Relaxed structures from a DFT study of interstitial O in Y2O3 (Ia-3)

They can include metastable forms and reference structures, such as a clean host or a free molecule. Learned potentials proposed many of the starting structures, and made any amorphous part.

A periodic cell (O97Y64, charge +1, net moment 1 μB), relaxed in HSE06:
161
Lattice="0 -10.5872 -10.5872 10.5872 0 10.5872 -10.5872 -10.5872 0" pbc="T T T"
O -1.605 -11.862 -9.432
O -4.135 -14.277 -9.316
O -6.558 -17.031 -8.987
Y -7.912 -18.518 -7.9
Y -4.944 -15.879 -7.942
Y -2.649 -13.237 -7.947
Y -0.343 -10.61 -7.915
O -6.562 -14.721 -6.903
O -4.019 -11.741 -6.908
O 1.272 -9.43 -6.893
O -6.452 -19.581 -6.554
O -4.142 -17.482 -6.557
O -1.164 -12.199 -6.557
O -1.612 -9.311 -6.46
O -8.985 -17.145 -6.441
O -3.683 -14.612 -6.445
Y -5.292 -13.232 -5.646
Y -0.002 -7.941 -5.639
Y -2.651 -16.225 -5.294
Y -7.937 -15.532 -5.295
Y -2.652 -10.927 -5.298
Y 2.637 -10.248 -5.285
Y -5.327 -18.524 -4.958
Y -0.002 -13.216 -4.959
O -3.738 -19.959 -4.199
O -6.897 -17.149 -4.135
O -1.589 -14.612 -4.131
O 1.6 -11.865 -4.131
O -3.687 -9.316 -4.137
O -1.134 -17.484 -3.985
O -6.439 -14.286 -4.027
O -4.129 -12.192 -4.027
O 1.151 -8.986 -4.021
O -1.162 -6.896 -4.026
O -4.002 -17.091 -3.685
O -9.316 -14.725 -3.695
O 1.271 -14.733 -3.684
O -1.272 -11.746 -3.69
O 4.012 -9.433 -3.682
Y -2.653 -18.71 -2.831
Y -0.29 -15.827 -2.705
Y -7.935 -13.253 -2.659
Y -2.651 -13.222 -2.652
Y -4.942 -10.58 -2.655
Y -5.624 -15.891 -2.644
Y 2.65 -13.226 -2.638
Y 0.339 -10.583 -2.64
Y 5.61 -10.62 -2.648
Y -2.647 -7.936 -2.646
Y 2.638 -7.94 -2.644
Y -0.347 -5.296 -2.647
O -1.199 -19.944 -1.592
O 1.177 -17.116 -1.569
O -4.055 -14.667 -1.598
O -6.552 -11.76 -1.62
O 4.015 -11.755 -1.602
O -1.275 -9.427 -1.601
O 1.267 -6.452 -1.604
O -2.12 -17.03 -1.309
O -1.161 -14.331 -1.254
O -9.422 -12.211 -1.277
O 1.15 -12.198 -1.268
O -4.145 -8.976 -1.272
O 6.492 -8.989 -1.319
O 4.137 -6.899 -1.277
O -1.162 -3.694 -1.27
O -6.904 -14.616 -1.166
O 3.677 -14.617 -1.157
O 6.897 -11.854 -1.156
O -3.681 -11.85 -1.162
O 1.6 -9.318 -1.155
O -1.607 -6.564 -1.161
Y -5.322 -13.207 -0.367
O -1.351 -17.129 -0.257
Y 5.294 -13.242 -0.341
Y -0.005 -7.938 -0.344
Y 0.256 -18.764 -0.232
Y 2.643 -16.232 0.006
Y -7.905 -10.987 0.005
Y 2.644 -10.929 0.004
Y -2.653 -10.231 0.004
Y 7.958 -10.237 -0.01
Y 2.645 -5.64 -0.003
Y -2.647 -4.954 0.001
Y -2.753 -15.335 0.119
Y -5.305 -7.942 0.345
Y 5.31 -7.924 0.322
Y -0.002 -2.655 0.343
Y 0.001 -13.224 0.361
O 3.71 -9.31 1.137
O 1.593 -14.62 1.156
O -1.613 -11.845 1.165
O -6.921 -9.319 1.166
O -3.692 -6.569 1.161
O 6.886 -6.505 1.154
O 1.606 -4.025 1.163
O 1.21 -17.514 1.302
O -4.184 -14.205 1.32
O -6.456 -12.195 1.276
O 4.135 -12.189 1.265
O -1.165 -8.974 1.28
O 9.468 -9.025 1.282
O 1.16 -6.898 1.27
O 1.268 -11.744 1.606
O -4.037 -9.426 1.61
O 6.586 -9.408 1.572
O 4.031 -6.453 1.597
O -1.271 -4.141 1.605
O 1.268 -1.16 1.601
O -1.279 -14.651 1.669
Y 0.344 -15.877 2.65
Y 2.653 -13.235 2.644
Y -0.344 -10.575 2.645
Y 4.963 -10.582 2.629
Y 2.658 -7.94 2.63
Y 7.959 -7.923 2.631
Y 0.344 -5.296 2.644
Y -2.649 -13.194 2.695
Y -5.649 -10.588 2.653
Y -2.656 -7.941 2.654
Y 5.622 -5.295 2.673
Y 2.639 -2.65 2.652
O -4.037 -11.736 3.707
O 1.275 -9.421 3.677
O -1.272 -6.452 3.708
O 9.321 -6.45 3.681
O 4.014 -4.137 3.696
O 1.159 -14.276 4.02
O -1.153 -12.18 4.034
O 4.145 -8.984 4.007
O 6.463 -6.902 4.012
O 1.155 -3.69 4.029
O 3.697 -11.855 4.119
O 1.613 -6.564 4.129
O 3.679 -1.274 4.138
O -1.604 -9.315 4.158
O 6.888 -4.018 4.151
Y 0.019 -7.941 4.934
Y 5.281 -2.647 4.958
Y -2.646 -10.963 5.28
Y 2.659 -10.244 5.269
Y 7.944 -5.637 5.294
Y 2.653 -4.949 5.28
Y 0.006 -13.244 5.637
Y 5.306 -7.942 5.627
O 1.613 -11.865 6.438
O 3.691 -6.562 6.439
O 8.985 -4.018 6.45
O 1.165 -8.991 6.547
O 4.123 -3.69 6.569
O 6.447 -1.621 6.573
O -1.272 -11.732 6.912
O 4.03 -9.427 6.878
O 6.56 -6.45 6.892
Y 0.381 -10.617 7.909
Y 2.664 -7.945 7.896
Y 4.946 -5.293 7.939
Y 7.939 -2.655 7.946
O 6.558 -4.138 8.985
O 4.104 -6.896 9.309
O 1.729 -9.401 9.369

A periodic cell (O97Y64), relaxed in HSE06:
161
Lattice="0 -10.5872 -10.5872 10.5872 0 10.5872 -10.5872 -10.5872 0" pbc="T T T"
O -1.599 -11.862 -9.434
O -4.133 -14.279 -9.32
O -6.563 -17.043 -8.981
Y -7.928 -18.541 -7.942
Y -4.949 -15.881 -7.944
Y -2.647 -13.237 -7.945
Y -0.336 -10.601 -7.941
O -6.571 -14.724 -6.908
O -4.024 -11.748 -6.912
O 1.284 -9.442 -6.9
O -6.435 -19.593 -6.573
O -4.139 -17.484 -6.567
O -1.16 -12.201 -6.571
O -8.973 -17.163 -6.455
O -3.693 -14.611 -6.457
O -1.585 -9.332 -6.451
Y -5.298 -13.232 -5.65
Y 0.015 -7.955 -5.639
Y -2.653 -16.221 -5.293
Y -7.943 -15.538 -5.304
Y -2.644 -10.938 -5.305
Y 2.662 -10.256 -5.301
Y -5.295 -18.53 -4.954
Y 0.002 -13.232 -4.952
O -3.69 -19.896 -4.122
O -6.906 -17.157 -4.145
O -1.603 -14.605 -4.142
O -4.141 -12.184 -4.052
O 1.616 -11.862 -4.136
O -3.683 -9.314 -4.139
O -1.168 -17.477 -4.011
O -6.468 -14.269 -4.042
O 1.171 -8.992 -4.025
O -1.148 -6.903 -4.022
O -4.035 -17.04 -3.697
O -9.326 -14.723 -3.697
O 1.261 -14.717 -3.679
O -1.261 -11.738 -3.705
O 4.028 -9.434 -3.693
Y -5.657 -15.876 -2.663
Y -7.969 -13.229 -2.67
Y -2.653 -13.217 -2.659
Y -4.939 -10.56 -2.676
Y -2.663 -18.509 -2.636
Y -0.364 -15.864 -2.636
Y 2.646 -13.236 -2.641
Y 0.351 -10.59 -2.649
Y 5.639 -10.591 -2.642
Y -2.64 -7.944 -2.638
Y 2.652 -7.948 -2.648
Y -0.343 -5.298 -2.645
O -4.045 -14.703 -1.664
O -6.6 -11.707 -1.653
O -1.279 -19.996 -1.605
O 1.255 -17.027 -1.6
O 4.024 -11.748 -1.603
O -1.265 -9.434 -1.601
O 1.275 -6.454 -1.61
O -1.176 -14.264 -1.262
O -9.444 -12.182 -1.273
O 1.154 -12.197 -1.266
O -3.689 -11.784 -1.261
O -4.131 -8.959 -1.273
O 6.448 -8.987 -1.265
O 4.143 -6.898 -1.267
O -1.155 -3.693 -1.275
O -6.951 -14.611 -1.212
O 3.689 -14.612 -1.152
O 6.899 -11.86 -1.157
O 1.61 -9.32 -1.159
O -1.6 -6.563 -1.161
O -1.636 -17.12 -1.141
Y -5.36 -13.163 -0.474
Y 0.002 -7.942 -0.351
Y -0.015 -18.511 -0.344
Y 5.294 -13.236 -0.343
Y 2.644 -16.228 0.005
Y -2.692 -15.503 0
Y -7.959 -10.921 0
Y 2.648 -10.939 0.001
Y -2.647 -10.261 0
Y 7.943 -10.246 -0.001
Y 2.655 -5.642 -0.007
Y -2.645 -4.949 -0.001
Y -5.291 -7.941 0.344
Y 0.004 -2.653 0.345
Y -0.009 -13.234 0.352
Y 5.299 -7.951 0.351
O -3.668 -13.486 0.901
O -4.575 -14.58 1.15
O 1.596 -14.613 1.161
O -6.466 -12.184 1.232
O -1.549 -11.83 1.194
O -6.89 -9.323 1.156
O 3.689 -9.327 1.159
O -3.69 -6.561 1.156
O 6.902 -6.589 1.199
O 1.611 -4.032 1.155
O 1.164 -17.497 1.271
O 4.136 -12.199 1.273
O -1.157 -8.964 1.268
O 9.438 -8.994 1.27
O 1.156 -6.898 1.265
O -1.281 -14.752 1.638
O 1.283 -11.738 1.611
O -4.016 -9.433 1.6
O 6.569 -9.442 1.605
O 4.007 -6.491 1.618
O -1.267 -4.138 1.6
O 1.276 -1.173 1.607
Y 0.351 -15.898 2.647
Y 2.64 -13.232 2.647
Y -5.616 -10.612 2.628
Y -0.328 -10.553 2.641
Y 4.944 -10.588 2.648
Y 2.627 -7.955 2.642
Y 7.962 -7.961 2.645
Y -2.647 -7.934 2.643
Y 0.349 -5.293 2.646
Y 2.669 -2.666 2.628
Y -2.516 -13.212 2.776
Y 5.576 -5.44 2.763
O -3.99 -11.756 3.721
O 1.269 -9.416 3.702
O 9.327 -6.47 3.699
O -1.272 -6.442 3.693
O 4.018 -4.167 3.723
O 1.144 -14.279 4.025
O 4.133 -8.972 4.025
O 1.165 -3.684 4.018
O -1.104 -12.139 4.062
O 3.681 -11.851 4.136
O -1.608 -9.299 4.14
O 6.477 -6.959 4.067
O 1.602 -6.561 4.137
O 6.897 -4.059 4.091
O 3.712 -1.291 4.12
Y 5.304 -2.659 4.947
Y -0.008 -7.925 4.958
Y -2.641 -10.904 5.322
Y 2.641 -10.231 5.296
Y 7.959 -5.662 5.305
Y 2.63 -4.945 5.31
Y 0.011 -13.229 5.659
Y 5.284 -7.95 5.666
O 1.591 -11.843 6.448
O 8.975 -4.022 6.44
O 3.685 -6.556 6.459
O 1.15 -8.972 6.569
O 4.138 -3.685 6.572
O 6.454 -1.607 6.567
O -1.275 -11.743 6.917
O 4.008 -9.409 6.894
O 6.567 -6.451 6.907
Y 0.336 -10.572 7.947
Y 2.632 -7.929 7.946
Y 4.946 -5.293 7.947
Y 7.938 -2.649 7.945
O 6.564 -4.136 8.985
O 4.126 -6.898 9.32
O 1.589 -9.301 9.435

A periodic cell (O97Y64, charge -2), relaxed in HSE06:
161
Lattice="0 -10.5872 -10.5872 10.5872 0 10.5872 -10.5872 -10.5872 0" pbc="T T T"
O -1.603 -11.854 -9.427
O -4.136 -14.273 -9.313
O -6.568 -17.039 -8.98
Y -7.942 -18.533 -7.943
Y -4.97 -15.867 -7.932
Y -2.642 -13.237 -7.939
Y -0.349 -10.589 -7.938
O -6.579 -14.704 -6.868
O -3.964 -11.74 -6.914
O 1.269 -9.444 -6.903
O -6.454 -19.572 -6.56
O -4.144 -17.485 -6.561
O -1.144 -12.197 -6.563
O -3.672 -14.62 -6.464
O -1.603 -9.325 -6.452
O -8.968 -17.212 -6.446
Y -5.276 -13.248 -5.628
Y -0.002 -7.945 -5.642
Y -2.651 -16.233 -5.299
Y -7.944 -15.556 -5.297
Y -2.643 -10.936 -5.292
Y 2.644 -10.239 -5.295
Y -5.294 -18.53 -4.944
Y 0.001 -13.232 -4.945
O 1.609 -11.857 -4.15
O -3.705 -19.9 -4.123
O -6.89 -17.165 -4.13
O -1.609 -14.607 -4.143
O -3.685 -9.321 -4.138
O -1.171 -17.47 -4.019
O -6.437 -14.288 -4.001
O -4.118 -12.19 -4.014
O 1.158 -8.985 -4.031
O -1.156 -6.903 -4.027
O -4.023 -17.042 -3.686
O -9.299 -14.699 -3.688
O 1.266 -14.721 -3.691
O -1.263 -11.746 -3.691
O 4.019 -9.437 -3.685
Y -2.641 -18.534 -2.653
Y 2.649 -13.233 -2.652
Y 0.348 -10.586 -2.651
Y -0.344 -5.259 -2.681
Y -5.636 -15.884 -2.644
Y -0.349 -15.881 -2.649
Y -7.937 -13.249 -2.609
Y -2.645 -13.227 -2.643
Y -4.958 -10.581 -2.647
Y 5.645 -10.593 -2.643
Y -2.648 -7.94 -2.646
Y 2.639 -7.937 -2.649
O -1.275 -20.004 -1.589
O 1.267 -17.031 -1.603
O -4.017 -14.722 -1.615
O 4.032 -11.758 -1.622
O -6.545 -11.748 -1.568
O -1.267 -9.432 -1.609
O 1.273 -6.442 -1.623
O -1.164 -14.285 -1.284
O 1.152 -12.208 -1.33
O -4.127 -8.982 -1.262
O 6.454 -8.98 -1.271
O 4.134 -6.909 -1.277
O -1.156 -3.681 -1.266
O -1.608 -17.152 -1.16
O 3.685 -14.607 -1.158
O -9.424 -12.197 -1.204
O 1.602 -9.308 -1.176
O -1.606 -6.556 -1.167
O -6.868 -14.626 -1.129
O -3.671 -11.861 -1.148
O 6.897 -11.855 -1.15
Y 0.005 -18.524 -0.351
Y -5.284 -13.233 -0.344
Y 5.279 -13.226 -0.324
Y -0.007 -7.941 -0.336
Y 2.638 -16.206 0.015
Y -2.65 -15.539 -0.003
Y -7.937 -10.937 0.008
Y 2.66 -10.922 -0.018
Y -2.613 -10.243 0.035
Y 7.942 -10.238 0
Y 2.644 -5.638 -0.009
Y -2.651 -4.948 -0.005
Y 0.003 -13.231 0.325
Y -5.289 -7.937 0.346
Y 5.296 -7.938 0.342
Y -0.002 -2.646 0.358
O 3.701 -9.295 1.143
O 1.574 -14.597 1.177
O -1.606 -11.876 1.183
O -6.895 -9.316 1.156
O -3.693 -6.561 1.162
O 6.908 -6.571 1.16
O 1.607 -4.016 1.158
O 1.17 -17.503 1.261
O -4.165 -14.307 1.255
O -6.452 -12.195 1.278
O 4.116 -12.162 1.284
O -1.167 -8.96 1.262
O 9.437 -8.978 1.274
O 1.16 -6.862 1.251
O 1.244 -11.711 1.415
O -1.293 -14.738 1.593
O -4.028 -9.432 1.613
O 6.577 -9.424 1.596
O 4.038 -6.423 1.574
O -1.272 -4.138 1.601
O 1.272 -1.155 1.625
Y 0.334 -15.9 2.634
Y -2.685 -13.238 2.632
Y -5.652 -10.586 2.648
Y 4.968 -10.591 2.65
Y -2.621 -7.969 2.644
Y 2.661 -7.903 2.643
Y 0.349 -5.286 2.643
Y 5.637 -5.303 2.649
Y 2.645 -2.645 2.649
Y 7.936 -7.943 2.654
Y 2.482 -13.07 2.811
Y -0.228 -10.716 2.794
O 1.229 -9.207 3.6
O -4.089 -11.752 3.684
O 9.307 -6.47 3.691
O -1.275 -6.442 3.684
O 4.015 -4.136 3.686
O 1.123 -14.466 4.049
O 4.11 -8.982 4.005
O 6.441 -6.917 4.021
O 1.154 -3.669 4.021
O -1.381 -12.281 4.064
O 1.203 -11.791 4.091
O 1.609 -6.499 4.13
O 6.862 -4.043 4.133
O 3.668 -1.273 4.139
O 3.878 -11.832 4.17
O -1.603 -9.333 4.164
Y 0.005 -7.917 4.93
Y 5.285 -2.651 4.944
Y 2.499 -10.36 5.165
Y -2.671 -10.951 5.288
Y 7.94 -5.631 5.301
Y 2.645 -4.936 5.295
Y 0.128 -13.087 5.521
Y 5.258 -7.975 5.638
O 3.68 -6.56 6.449
O 1.129 -8.985 6.548
O 8.96 -4.032 6.46
O 4.138 -3.693 6.565
O 6.442 -1.61 6.568
O 1.693 -11.817 6.674
O -1.255 -11.717 6.896
O 4.032 -9.421 6.921
O 6.555 -6.461 6.9
Y 2.649 -7.967 7.912
Y 4.947 -5.299 7.944
Y 7.968 -2.65 7.914
Y 0.363 -10.593 7.964
O 6.56 -4.132 8.986
O 4.131 -6.895 9.32
O 1.609 -9.313 9.439

A periodic cell (O97Y64, charge +1, net moment 1 μB), relaxed in DD-r2SCAN (26.7% exact exchange):
161
Lattice="0 -10.5661 -10.5661 10.5661 0 10.5661 -10.5661 -10.5661 0" pbc="T T T"
O -1.601 -11.837 -9.412
O -4.127 -14.247 -9.297
O -6.545 -16.995 -8.969
Y -7.895 -18.478 -7.882
Y -4.936 -15.845 -7.926
Y -2.643 -13.209 -7.93
Y -0.34 -10.588 -7.898
O -6.548 -14.69 -6.889
O -4.011 -11.717 -6.893
O 1.271 -9.409 -6.879
O -6.437 -19.54 -6.538
O -4.133 -17.445 -6.541
O -1.161 -12.174 -6.543
O -8.967 -17.109 -6.427
O -3.675 -14.581 -6.431
O -1.609 -9.292 -6.447
Y -5.281 -13.204 -5.632
Y -0.003 -7.923 -5.625
Y -2.645 -16.189 -5.282
Y -7.921 -15.501 -5.284
Y -2.646 -10.903 -5.286
Y 2.633 -10.227 -5.274
Y -5.313 -18.486 -4.947
Y -0.001 -13.19 -4.949
O -3.727 -19.915 -4.185
O -6.882 -17.113 -4.126
O -1.585 -14.582 -4.121
O 1.598 -11.839 -4.122
O -3.679 -9.296 -4.128
O -1.132 -17.447 -3.978
O -6.426 -14.256 -4.019
O -4.12 -12.167 -4.019
O 1.149 -8.966 -4.013
O -1.159 -6.881 -4.018
O -3.991 -17.053 -3.671
O -9.298 -14.694 -3.687
O 1.271 -14.703 -3.676
O -1.269 -11.722 -3.681
O 4.005 -9.412 -3.673
Y -2.645 -18.664 -2.817
Y -0.288 -15.799 -2.696
Y -7.919 -13.225 -2.654
Y -5.611 -15.858 -2.638
Y -2.644 -13.196 -2.647
Y 2.645 -13.198 -2.633
Y -4.934 -10.558 -2.65
Y 0.337 -10.561 -2.635
Y 5.599 -10.595 -2.641
Y -2.642 -7.919 -2.641
Y 2.632 -7.922 -2.639
Y -0.344 -5.284 -2.641
O -1.193 -19.901 -1.585
O 1.173 -17.084 -1.564
O -4.044 -14.641 -1.594
O -6.538 -11.736 -1.617
O 4.008 -11.73 -1.598
O -1.273 -9.407 -1.597
O 1.264 -6.437 -1.6
O -2.069 -17.003 -1.29
O -9.403 -12.186 -1.274
O 1.147 -12.173 -1.265
O -4.138 -8.957 -1.269
O 6.482 -8.967 -1.313
O 4.129 -6.884 -1.274
O -1.16 -3.684 -1.267
O -6.89 -14.585 -1.163
O 3.67 -14.587 -1.154
O -1.159 -14.303 -1.25
O -3.673 -11.826 -1.158
O 6.884 -11.827 -1.153
O 1.597 -9.298 -1.153
O -1.604 -6.549 -1.158
Y -5.311 -13.18 -0.363
Y 5.283 -13.214 -0.338
Y -0.005 -7.92 -0.341
Y 0.261 -18.73 -0.227
O -1.332 -17.085 -0.223
Y 2.637 -16.196 0.005
Y -7.888 -10.963 0.005
Y 2.638 -10.904 0.004
Y -2.648 -10.211 0.004
Y 7.943 -10.217 -0.008
Y 2.639 -5.625 -0.002
Y -2.642 -4.944 0.001
Y -2.748 -15.304 0.118
Y -5.295 -7.925 0.342
Y 5.3 -7.907 0.32
Y -0.002 -2.648 0.341
Y 0 -13.196 0.359
O 3.702 -9.291 1.135
O 6.875 -6.491 1.148
O 1.589 -14.59 1.153
O -1.611 -11.82 1.163
O -6.91 -9.299 1.164
O -3.685 -6.555 1.159
O 1.603 -4.015 1.161
O 1.208 -17.478 1.301
O -4.177 -14.175 1.318
O -6.441 -12.17 1.275
O 4.126 -12.164 1.263
O -1.163 -8.954 1.278
O 9.449 -9.005 1.281
O 1.157 -6.883 1.267
O 1.265 -11.72 1.604
O -4.03 -9.405 1.607
O 6.573 -9.388 1.571
O 4.023 -6.438 1.595
O -1.268 -4.131 1.603
O 1.266 -1.155 1.598
O -1.278 -14.621 1.666
Y 0.341 -15.844 2.643
Y 2.647 -13.207 2.639
Y -5.636 -10.565 2.648
Y -0.342 -10.553 2.64
Y 4.955 -10.559 2.624
Y -2.651 -7.924 2.649
Y 2.652 -7.923 2.625
Y 7.944 -7.906 2.625
Y 0.342 -5.284 2.64
Y 2.634 -2.643 2.647
Y -2.645 -13.166 2.69
Y 5.609 -5.282 2.667
O -4.029 -11.71 3.701
O 1.272 -9.401 3.669
O -1.269 -6.437 3.7
O 9.302 -6.436 3.674
O 4.006 -4.126 3.688
O 1.157 -14.246 4.012
O -1.15 -12.153 4.027
O 4.137 -8.964 3.999
O 6.451 -6.887 4.003
O 1.153 -3.681 4.022
O 3.689 -11.83 4.111
O -1.602 -9.294 4.15
O 1.611 -6.549 4.121
O 6.874 -4.008 4.143
O 3.671 -1.269 4.131
Y 0.018 -7.923 4.926
Y 5.27 -2.64 4.95
Y -2.641 -10.936 5.271
Y 2.654 -10.224 5.259
Y 7.928 -5.623 5.283
Y 2.648 -4.939 5.27
Y 0.006 -13.216 5.624
Y 5.296 -7.925 5.613
O 1.611 -11.84 6.425
O 3.685 -6.547 6.426
O 8.966 -4.008 6.437
O 1.162 -8.971 6.533
O 4.116 -3.68 6.556
O 6.434 -1.615 6.561
O -1.27 -11.706 6.9
O 4.023 -9.407 6.864
O 6.548 -6.436 6.879
Y 0.379 -10.594 7.893
Y 2.658 -7.927 7.88
Y 4.939 -5.281 7.923
Y 7.924 -2.648 7.931
O 6.545 -4.128 8.968
O 1.73 -9.383 9.346
O 4.096 -6.882 9.291

A periodic cell (O97Y64), relaxed in DD-r2SCAN (26.7% exact exchange):
161
Lattice="0 -10.5661 -10.5661 10.5661 0 10.5661 -10.5661 -10.5661 0" pbc="T T T"
O -1.596 -11.838 -9.415
O -4.125 -14.25 -9.302
O -6.551 -17.009 -8.963
Y -7.913 -18.504 -7.926
Y -4.941 -15.849 -7.928
Y -2.642 -13.21 -7.93
Y -0.335 -10.579 -7.926
O -6.558 -14.695 -6.893
O -4.016 -11.724 -6.898
O 1.279 -9.423 -6.886
O -6.423 -19.553 -6.56
O -4.131 -17.45 -6.554
O -1.158 -12.176 -6.557
O -8.956 -17.129 -6.441
O -3.686 -14.582 -6.444
O -1.584 -9.312 -6.44
Y -5.288 -13.206 -5.637
Y 0.013 -7.939 -5.625
Y -2.648 -16.188 -5.282
Y -7.928 -15.509 -5.292
Y -2.64 -10.914 -5.294
Y 2.655 -10.237 -5.289
Y -5.285 -18.493 -4.945
Y 0.001 -13.205 -4.944
O -3.683 -19.857 -4.115
O -6.893 -17.123 -4.136
O -1.602 -14.576 -4.133
O 1.611 -11.838 -4.127
O -3.676 -9.295 -4.133
O -1.166 -17.443 -4.004
O -6.454 -14.24 -4.032
O -4.133 -12.161 -4.044
O 1.168 -8.974 -4.017
O -1.146 -6.891 -4.012
O -4.027 -17.005 -3.689
O -9.307 -14.694 -3.689
O 1.258 -14.688 -3.672
O -1.26 -11.716 -3.696
O 4.02 -9.415 -3.685
Y -5.644 -15.846 -2.656
Y -7.953 -13.203 -2.665
Y -2.649 -13.191 -2.653
Y -4.933 -10.538 -2.672
Y -2.657 -18.472 -2.631
Y -0.361 -15.833 -2.631
Y 2.64 -13.21 -2.635
Y 0.347 -10.57 -2.642
Y 5.626 -10.569 -2.637
Y -2.636 -7.929 -2.633
Y 2.646 -7.932 -2.642
Y -0.341 -5.288 -2.639
O -4.04 -14.677 -1.651
O -1.276 -19.956 -1.602
O 1.253 -16.993 -1.597
O -6.587 -11.685 -1.649
O 4.016 -11.725 -1.6
O -1.264 -9.415 -1.598
O 1.272 -6.442 -1.606
O -1.172 -14.235 -1.26
O -9.425 -12.159 -1.271
O 1.152 -12.172 -1.262
O -3.684 -11.759 -1.263
O 6.435 -8.968 -1.263
O -4.125 -8.942 -1.271
O 4.133 -6.885 -1.265
O -1.154 -3.685 -1.272
O -6.935 -14.581 -1.204
O 6.886 -11.836 -1.154
O 1.606 -9.302 -1.156
O -1.598 -6.55 -1.158
O -1.631 -17.087 -1.139
O 3.681 -14.583 -1.149
Y -5.349 -13.138 -0.469
Y -0.014 -18.474 -0.342
Y 5.283 -13.209 -0.341
Y 0 -7.926 -0.347
Y 2.639 -16.194 0.005
Y -2.68 -15.473 0
Y -7.943 -10.897 -0.001
Y 2.643 -10.915 0.001
Y -2.643 -10.245 0.001
Y 7.926 -10.226 -0.001
Y 2.648 -5.629 -0.006
Y -2.64 -4.941 -0.001
Y -5.281 -7.926 0.342
Y 5.287 -7.933 0.348
Y 0.003 -2.647 0.342
Y -0.008 -13.206 0.351
O -3.625 -13.425 0.866
O 1.593 -14.584 1.16
O -4.513 -14.511 1.188
O -6.451 -12.164 1.23
O -1.54 -11.802 1.191
O -6.878 -9.306 1.154
O 3.681 -9.306 1.156
O 6.886 -6.569 1.193
O -3.683 -6.548 1.154
O 1.607 -4.024 1.153
O 1.161 -17.462 1.269
O 4.129 -12.174 1.271
O 9.419 -8.974 1.267
O -1.157 -8.945 1.266
O 1.154 -6.884 1.263
O -1.279 -14.722 1.636
O 1.282 -11.715 1.609
O -4.01 -9.414 1.598
O 6.555 -9.42 1.602
O 4 -6.473 1.614
O -1.265 -4.13 1.597
O 1.273 -1.17 1.604
Y 0.349 -15.866 2.643
Y 2.635 -13.206 2.642
Y -5.605 -10.592 2.623
Y 4.936 -10.565 2.643
Y -0.327 -10.534 2.637
Y -2.642 -7.919 2.638
Y 2.623 -7.937 2.638
Y 7.945 -7.943 2.64
Y 0.346 -5.282 2.641
Y 2.662 -2.661 2.624
Y -2.523 -13.19 2.763
Y 5.57 -5.419 2.751
O -3.986 -11.735 3.709
O 1.267 -9.396 3.695
O 9.308 -6.456 3.692
O -1.27 -6.43 3.685
O 4.011 -4.157 3.712
O 1.142 -14.25 4.018
O 4.124 -8.953 4.017
O 1.162 -3.677 4.011
O -1.108 -12.12 4.051
O 3.674 -11.827 4.128
O -1.605 -9.282 4.132
O 6.462 -6.941 4.055
O 1.599 -6.547 4.129
O 6.883 -4.051 4.096
O 3.701 -1.287 4.112
Y -0.008 -7.91 4.949
Y 5.291 -2.654 4.941
Y -2.637 -10.883 5.309
Y 2.635 -10.212 5.285
Y 7.942 -5.648 5.295
Y 2.624 -4.936 5.299
Y 0.009 -13.203 5.645
Y 5.273 -7.933 5.651
O 1.588 -11.819 6.435
O 3.677 -6.542 6.446
O 8.958 -4.015 6.429
O 1.147 -8.955 6.556
O 4.128 -3.678 6.559
O 6.441 -1.603 6.554
O -1.273 -11.72 6.901
O 3.999 -9.39 6.88
O 6.553 -6.438 6.894
Y 0.334 -10.551 7.93
Y 2.627 -7.913 7.93
Y 4.938 -5.283 7.931
Y 7.922 -2.644 7.928
O 6.55 -4.128 8.966
O 4.117 -6.885 9.302
O 1.586 -9.284 9.416
